Relaxed structures: R-3m PtTe(0001) on P63mc AlN(10-10)

8 cells of PtTe(0001) on 7 of AlN(10-10), with [4-510] along [1-21-6]; the film is strained by +2.1% and −2.7% in the plane and +0.8% along its normal. The learned potential PET-MAD placed the film on the substrate, for up to three pairs of terminations. DFT then relaxed up to 6 Å on each side of the interface, with the rest of the substrate held and the rest of the film rigid, and the same atoms of each slab alone.

The interface (98 Al, 98 N, 32 Pt and 32 Te atoms), relaxed in r2SCAN+rVV10:
260
Lattice="3.1016 9.9436 0 -9.3047 4.9718 0 0 0 44.8" pbc="T T F"
N -3.103 3.088 7.285
N -0.002 3.088 7.285
N -6.205 8.06 7.285
N -3.103 8.06 7.285
N -0.002 8.06 7.285
N -6.205 13.031 7.285
N -3.103 13.031 7.285
Al -6.206 4.838 7.481
Al -3.104 4.838 7.481
Al -0.003 4.838 7.481
Al -6.206 9.81 7.481
Al -3.104 9.81 7.481
Al -0.003 9.81 7.481
Al -6.206 14.782 7.481
Al -4.653 2.504 8.051
Al -1.552 2.504 8.051
N -7.756 5.576 8.114
N -4.655 5.576 8.114
N -1.553 5.576 8.114
N 1.548 5.576 8.114
Al -7.755 7.476 8.051
Al -4.653 7.476 8.051
Al -1.552 7.476 8.051
Al 1.55 7.476 8.051
N -4.655 10.548 8.114
N -1.553 10.548 8.114
N 1.548 10.548 8.114
Al -4.653 12.448 8.051
N -4.653 3.065 9.925
N -1.552 3.065 9.925
N -7.755 8.037 9.925
N -4.654 8.037 9.925
N -1.552 8.037 9.925
N 1.55 8.037 9.925
N -4.653 13.008 9.925
Al -7.755 4.949 9.961
Al -4.653 4.949 9.961
Al -1.552 4.949 9.961
Al -7.755 9.921 9.961
Al -4.654 9.921 9.961
Al -1.552 9.921 9.961
Al 1.55 9.921 9.961
N -0.002 0.586 10.811
Al -3.103 2.49 10.807
Al -0.001 2.49 10.807
N -6.205 5.558 10.811
N -3.103 5.558 10.811
N -0.002 5.558 10.811
Al -6.204 7.461 10.807
Al -3.103 7.461 10.807
Al -0.001 7.461 10.807
N -6.205 10.53 10.811
N -3.103 10.53 10.811
N -0.002 10.53 10.811
Al -6.204 12.433 10.807
Al -3.103 12.433 10.807
N -3.102 3.066 12.605
N 0 3.066 12.605
Al -6.203 4.963 12.605
Al -3.102 4.963 12.605
Al 0 4.963 12.605
N -6.203 8.038 12.605
N -3.102 8.038 12.605
N 0 8.038 12.605
Al -6.203 9.935 12.605
Al -3.102 9.935 12.605
Al 0 9.935 12.605
N -6.203 13.01 12.605
N -3.102 13.01 12.605
Al -6.203 14.907 12.605
Al -1.551 2.478 13.501
N -7.754 5.552 13.501
N -4.652 5.552 13.501
N -1.551 5.552 13.501
N 1.551 5.552 13.501
Al -7.754 7.449 13.501
Al -4.652 7.449 13.501
Al -1.551 7.449 13.501
Al 1.551 7.449 13.501
N -4.652 10.524 13.501
N -1.551 10.524 13.501
N 1.551 10.524 13.501
Al -4.652 12.421 13.501
Al -1.551 12.421 13.501
N -4.652 3.066 15.291
N -1.551 3.066 15.291
Al -7.754 4.963 15.291
Al -4.652 4.963 15.291
Al -1.551 4.963 15.291
N -7.754 8.038 15.291
N -4.652 8.038 15.291
N -1.551 8.038 15.291
N 1.551 8.038 15.291
Al -7.754 9.935 15.291
Al -4.652 9.935 15.291
Al -1.551 9.935 15.291
Al 1.551 9.935 15.291
N -4.652 13.01 15.291
N 0 0.58 16.187
Al -3.102 2.478 16.187
Al 0 2.478 16.187
N -6.203 5.552 16.187
N -3.102 5.552 16.187
N 0 5.552 16.187
Al -6.203 7.449 16.187
Al -3.102 7.449 16.187
Al 0 7.449 16.187
N -6.203 10.524 16.187
N -3.102 10.524 16.187
N 0 10.524 16.187
Al -6.203 12.421 16.187
Al -3.102 12.421 16.187
N -3.102 3.066 17.977
N 0 3.066 17.977
Al -6.203 4.963 17.977
Al -3.102 4.963 17.977
Al 0 4.963 17.977
N -6.203 8.038 17.977
N -3.102 8.038 17.977
N 0 8.038 17.977
Al -6.203 9.935 17.977
Al -3.102 9.935 17.977
Al 0 9.935 17.977
N -6.203 13.01 17.977
N -3.102 13.01 17.977
Al -6.203 14.907 17.977
Al -1.551 2.478 18.873
N -7.754 5.552 18.873
N -4.652 5.552 18.873
N -1.551 5.552 18.873
N 1.551 5.552 18.873
Al -7.754 7.449 18.873
Al -4.652 7.449 18.873
Al -1.551 7.449 18.873
Al 1.551 7.449 18.873
N -4.652 10.524 18.873
N -1.551 10.524 18.873
N 1.551 10.524 18.873
Al -4.652 12.421 18.873
Al -1.551 12.421 18.873
N -4.647 3.068 20.674
N -1.553 3.065 20.675
Al -7.757 4.968 20.673
Al -4.651 4.966 20.672
Al -1.554 4.968 20.673
Al 1.546 4.973 20.666
N -7.76 8.04 20.659
N -4.646 8.042 20.656
N -1.546 8.045 20.667
N 1.545 8.045 20.677
Al -4.646 9.945 20.666
Al -1.544 9.946 20.672
Al 1.547 9.946 20.678
N -4.653 13.013 20.674
Al 0.002 2.463 21.547
N -0.006 5.557 21.541
Al -6.204 7.433 21.504
Al -3.096 7.439 21.525
N -6.2 10.535 21.524
Al -6.21 12.419 21.546
Al -3.097 12.418 21.539
N 0 0.573 21.56
Al -3.098 2.47 21.562
N -6.203 5.546 21.559
N -3.108 5.551 21.562
Al -0.006 7.444 21.559
N -3.093 10.532 21.551
N -0.001 10.525 21.571
N -6.192 8.054 23.287
N -3.092 8.063 23.332
Al -6.21 9.938 23.343
Al -0.016 0.03 23.412
N -3.105 3.103 23.391
N 0.015 3.083 23.355
Al -6.215 5.008 23.409
Al -3.094 4.998 23.413
Al 0 4.976 23.377
N -0.012 8.066 23.399
Al -3.081 9.951 23.385
Al 0.004 9.97 23.425
N -6.208 13.035 23.398
N -3.11 13.05 23.372
Al -4.654 7.403 24.037
Al -1.533 2.435 24.146
N 1.562 5.539 24.114
Al 1.538 7.329 24.11
Al -7.721 7.415 24.102
Al -1.57 7.356 24.123
N -4.659 10.512 24.119
Al -4.651 12.3 24.053
Al -1.56 12.371 24.12
N -7.765 5.613 24.192
N -4.655 5.62 24.209
N -1.535 5.569 24.174
N -1.559 10.577 24.209
N 1.548 10.579 24.203
Te -1.084 3.663 26.749
Te -4.879 4.248 26.683
Te -8.797 4.97 26.835
Te -6.517 8.021 26.776
Te 1.288 6.901 26.88
Te -2.556 7.448 26.853
Te -0.219 10.573 26.914
Te -4.088 11.28 26.865
Pt 1.068 4.556 28.019
Pt -2.808 5.138 28.016
Pt -6.63 5.741 28.006
Pt -4.355 8.936 28.015
Pt -1.199 1.461 28.131
Pt -0.485 8.306 28.132
Pt -5.895 12.643 28.113
Pt -1.971 12.015 28.162
Pt -4.538 6.643 29.508
Pt -8.354 7.235 29.535
Pt -2.967 2.901 29.59
Pt -0.698 5.987 29.552
Pt 1.645 9.114 29.598
Pt -2.277 9.721 29.603
Pt -6.135 10.344 29.551
Pt -3.772 13.456 29.561
Te -0.828 3.707 30.787
Te -4.753 4.38 30.772
Te -8.625 4.978 30.824
Te 1.405 6.823 30.826
Te -2.452 7.441 30.814
Te -6.276 8.08 30.793
Te -4.04 11.185 30.846
Te -0.142 10.556 30.853
Te -1.068 1.474 33.624
Te 1.259 4.582 33.624
Te -2.618 5.203 33.624
Te -6.495 5.825 33.624
Te -0.292 8.311 33.624
Te -4.169 8.932 33.624
Te -1.843 12.04 33.624
Te -5.72 12.661 33.624
Pt -2.824 2.93 34.885
Pt -0.497 6.038 34.885
Pt -4.374 6.659 34.885
Pt -8.251 7.281 34.885
Pt 1.829 9.145 34.885
Pt -2.048 9.767 34.885
Pt -5.925 10.388 34.885
Pt -3.599 13.496 34.885
Pt -0.718 3.763 36.378
Pt -4.595 4.384 36.378
Pt -8.472 5.005 36.378
Pt 1.608 6.87 36.378
Pt -2.269 7.491 36.378
Pt -6.146 8.113 36.378
Pt 0.057 10.599 36.378
Pt -3.82 11.22 36.378
Te -0.924 1.49 37.623
Te 1.402 4.597 37.623
Te -2.475 5.218 37.623
Te -6.352 5.84 37.623
Te -0.149 8.326 37.623
Te -4.026 8.947 37.623
Te -1.7 12.055 37.623
Te -5.577 12.676 37.623

The strained slab of R-3m PtTe(0001) alone (32 Pt and 32 Te atoms), relaxed in r2SCAN+rVV10:
64
Lattice="3.1016 9.9436 0 -9.3047 4.9718 0 0 0 24" pbc="T T F"
Te -1.034 3.719 6.614
Te -4.911 4.34 6.613
Te -8.788 4.962 6.613
Te 1.292 6.826 6.613
Te -2.584 7.448 6.613
Te -6.461 8.069 6.613
Te -0.258 10.555 6.613
Te -4.135 11.176 6.613
Pt -1.244 1.445 7.86
Pt 1.083 4.553 7.861
Pt -2.794 5.174 7.86
Pt -6.671 5.796 7.86
Pt -0.468 8.281 7.861
Pt -4.345 8.903 7.86
Pt -2.019 12.01 7.86
Pt -5.896 12.632 7.86
Pt -3.005 2.902 9.344
Pt -0.679 6.009 9.344
Pt -4.556 6.63 9.344
Pt -8.433 7.252 9.344
Pt 1.647 9.116 9.344
Pt -2.23 9.738 9.344
Pt -6.106 10.359 9.344
Pt -3.78 13.467 9.344
Te -0.894 3.734 10.603
Te -4.771 4.356 10.603
Te -8.648 4.977 10.602
Te 1.432 6.841 10.602
Te -2.445 7.463 10.603
Te -6.322 8.085 10.602
Te -0.119 10.57 10.602
Te -3.996 11.192 10.602
Te -1.129 1.463 13.365
Te 1.197 4.571 13.365
Te -2.68 5.192 13.365
Te -6.557 5.814 13.365
Te -0.354 8.299 13.365
Te -4.231 8.921 13.365
Te -1.905 12.028 13.365
Te -5.782 12.65 13.365
Pt -2.885 2.919 14.626
Pt -0.559 6.027 14.626
Pt -4.436 6.648 14.626
Pt -8.313 7.27 14.626
Pt 1.767 9.134 14.626
Pt -2.11 9.755 14.626
Pt -5.987 10.377 14.626
Pt -3.661 13.484 14.626
Pt -0.78 3.751 16.119
Pt -4.657 4.373 16.119
Pt -8.534 4.994 16.119
Pt 1.546 6.858 16.119
Pt -2.331 7.48 16.119
Pt -6.208 8.101 16.119
Pt -0.005 10.587 16.119
Pt -3.882 11.209 16.119
Te -0.986 1.478 17.364
Te 1.34 4.586 17.364
Te -2.537 5.207 17.364
Te -6.414 5.829 17.364
Te -0.211 8.315 17.364
Te -4.088 8.936 17.364
Te -1.761 12.043 17.364
Te -5.638 12.665 17.364
